Relaxed structures: Fm-3m YH2(110) on F-43m ZnS(110)

1 cell of YH2(110) on 1 of ZnS(110), with [1-10] along [1-10]; the film is strained by +3.5% and +3.5% in the plane and −1.3% along its normal. The learned potential PET-MAD placed the film on the substrate, for up to three pairs of terminations. DFT then relaxed up to 6 Å on each side of the interface, with the rest of the substrate held and the rest of the film rigid, and the same atoms of each slab alone.

The interface (14 H, 10 S, 7 Y and 10 Zn atoms), relaxed in r2SCAN+rVV10:
41
Lattice="3.7975 0 0 0 5.3705 0 0 0 43.2" pbc="T T F"
S 3.796 4.121 6.846
Zn 1.896 3.067 7.412
Zn 0.002 5.366 8.787
S 1.9 1.343 8.888
S 0.001 4.047 10.745
Zn 1.9 2.696 10.794
Zn 0 0 12.665
S 1.899 1.343 12.665
Zn 1.899 2.685 14.564
S 0 4.028 14.564
Zn 0 0 16.462
S 1.899 1.343 16.462
Zn 1.899 2.685 18.361
S 0 4.028 18.361
S 1.903 1.326 20.223
Zn 0.004 5.365 20.281
Zn 1.906 2.715 22.06
S 0.008 4.039 22.213
S 1.909 1.315 23.898
Zn 0.01 5.152 24.334
Y 0.012 2.497 25.561
H 1.911 3.656 25.553
H 1.912 1.938 26.849
Y 1.913 5.128 27.104
H 0.014 3.757 27.324
H 0.014 0.909 27.361
H 1.914 3.742 28.978
H 1.914 1.024 29.051
Y 0.016 2.351 29.078
H 0.015 1.002 30.84
H 0.017 3.724 30.843
Y 1.914 5.048 30.841
Y 0.018 2.362 32.637
H 1.915 3.707 32.649
H 1.915 1.02 32.653
H 0.017 0.965 34.453
H 0.02 3.763 34.458
Y 1.92 5.047 34.53
Y 0.027 2.36 36.065
H 1.926 1.135 36.372
H 1.921 3.591 36.375

The strained slab of Fm-3m YH2(110) alone (14 H and 7 Y atoms), relaxed in r2SCAN+rVV10:
21
Lattice="3.7975 0 0 0 5.3705 0 0 0 25.6" pbc="T T F"
H 1.926 1.13 7.306
H 1.926 3.629 7.305
Y 0.027 2.38 7.571
Y 1.924 5.065 9.139
H 0.025 0.974 9.183
H 0.025 3.786 9.182
H 1.922 1.039 10.998
Y 0.023 2.38 10.991
H 1.922 3.722 10.998
H 0.021 1.019 12.798
H 0.024 3.741 12.802
Y 1.921 5.065 12.8
H 1.921 1.037 14.611
Y 0.024 2.378 14.596
H 1.922 3.724 14.607
H 0.024 0.981 16.412
H 0.027 3.779 16.416
Y 1.926 5.064 16.488
Y 0.034 2.377 18.023
H 1.932 1.151 18.33
H 1.928 3.608 18.333
